Relaxed structures: LaCoC

In LaCoC, one La atom in 8 was replaced by Sr, Zr or Gd. All runs used one cell of 24 atoms, in which the atoms and the lattice relaxed.

LaCoC (P42/mmc), relaxed in PBEsol:
{"group": "P4_2/mmc", "cell": {"a": 3.622, "c": 7.626}, "sites": [["C", "2c", 0, 0.5, 0], ["Co", "2b", 0.5, 0.5, 0], ["La", "2e", 0, 0, 0.25]]}

Sr substituting for La in LaCoC (P42/mmc), 1 in 8, relaxed in PBEsol:
{"group": "I-4m2", "cell": {"a": 7.236, "c": 15.326}, "sites": [["C", "8i", 0, 0.2452, 0.3729], ["C", "8i", 0, 0.2579, 0.8755], ["Co", "16j", 0.2393, 0.2503, 0.6262], ["La", "2b", 0, 0, 0.5], ["La", "2c", 0, 0.5, 0.25], ["La", "2d", 0, 0.5, 0.75], ["La", "4e", 0, 0, 0.2453], ["La", "4f", 0, 0.5, 0.0034], ["Sr", "2a", 0, 0, 0]]}

Sr substituting for La in LaCoC (P42/mmc), 1 in 8, relaxed in r2SCAN:
{"group": "I-4m2", "cell": {"a": 7.28, "c": 15.576}, "sites": [["C", "8i", 0, 0.2464, 0.3734], ["C", "8i", 0, 0.2566, 0.8751], ["Co", "16j", 0.2416, 0.2503, 0.6262], ["La", "2b", 0, 0, 0.5], ["La", "2c", 0, 0.5, 0.25], ["La", "2d", 0, 0.5, 0.75], ["La", "4e", 0, 0, 0.2462], ["La", "4f", 0, 0.5, 0.0025], ["Sr", "2a", 0, 0, 0]]}

Zr substituting for La in LaCoC (P42/mmc), 1 in 8, relaxed in PBEsol:
{"group": "I-4m2", "cell": {"a": 7.213, "c": 14.871}, "sites": [["C", "8i", 0, 0.2262, 0.8816], ["C", "8i", 0, 0.2584, 0.3789], ["Co", "16j", 0.2252, 0.2501, 0.118], ["La", "2b", 0, 0, 0.5], ["La", "2c", 0, 0.5, 0.25], ["La", "2d", 0, 0.5, 0.75], ["La", "4e", 0, 0, 0.2534], ["La", "4f", 0, 0.5, 0.5065], ["Zr", "2a", 0, 0, 0]]}

Zr substituting for La in LaCoC (P42/mmc), 1 in 8, relaxed in r2SCAN:
{"group": "I-4m2", "cell": {"a": 7.256, "c": 15.118}, "sites": [["C", "8i", 0, 0.2274, 0.8821], ["C", "8i", 0, 0.2575, 0.3785], ["Co", "16j", 0.2276, 0.2501, 0.1182], ["La", "2b", 0, 0, 0.5], ["La", "2c", 0, 0.5, 0.25], ["La", "2d", 0, 0.5, 0.75], ["La", "4e", 0, 0, 0.2525], ["La", "4f", 0, 0.5, 0.5053], ["Zr", "2a", 0, 0, 0]]}

Gd substituting for La in LaCoC (P42/mmc), 1 in 8, spin-polarized, relaxed in PBEsol:
{"group": "I-4m2", "cell": {"a": 7.23, "c": 15.112}, "sites": [["C", "8i", 0, 0.2408, 0.8768], ["C", "8i", 0, 0.2536, 0.3767], ["Co", "16j", 0.2388, 0.2498, 0.1228], ["Gd", "2a", 0, 0, 0], ["La", "2b", 0, 0, 0.5], ["La", "2c", 0, 0.5, 0.25], ["La", "2d", 0, 0.5, 0.75], ["La", "4e", 0, 0, 0.252], ["La", "4f", 0, 0.5, 0.5028]]}

Gd substituting for La in LaCoC (P42/mmc), 1 in 8, spin-polarized, relaxed in r2SCAN (doubtful):
{"group": "I-4m2", "cell": {"a": 7.334, "c": 15.337}, "sites": [["C", "8i", 0, 0.2436, 0.8779], ["C", "8i", 0, 0.2515, 0.3756], ["Co", "16j", 0.2447, 0.2497, 0.1229], ["Gd", "2a", 0, 0, 0], ["La", "2b", 0, 0, 0.5], ["La", "2c", 0, 0.5, 0.25], ["La", "2d", 0, 0.5, 0.75], ["La", "4e", 0, 0, 0.2499], ["La", "4f", 0, 0.5, 0.5005]]}
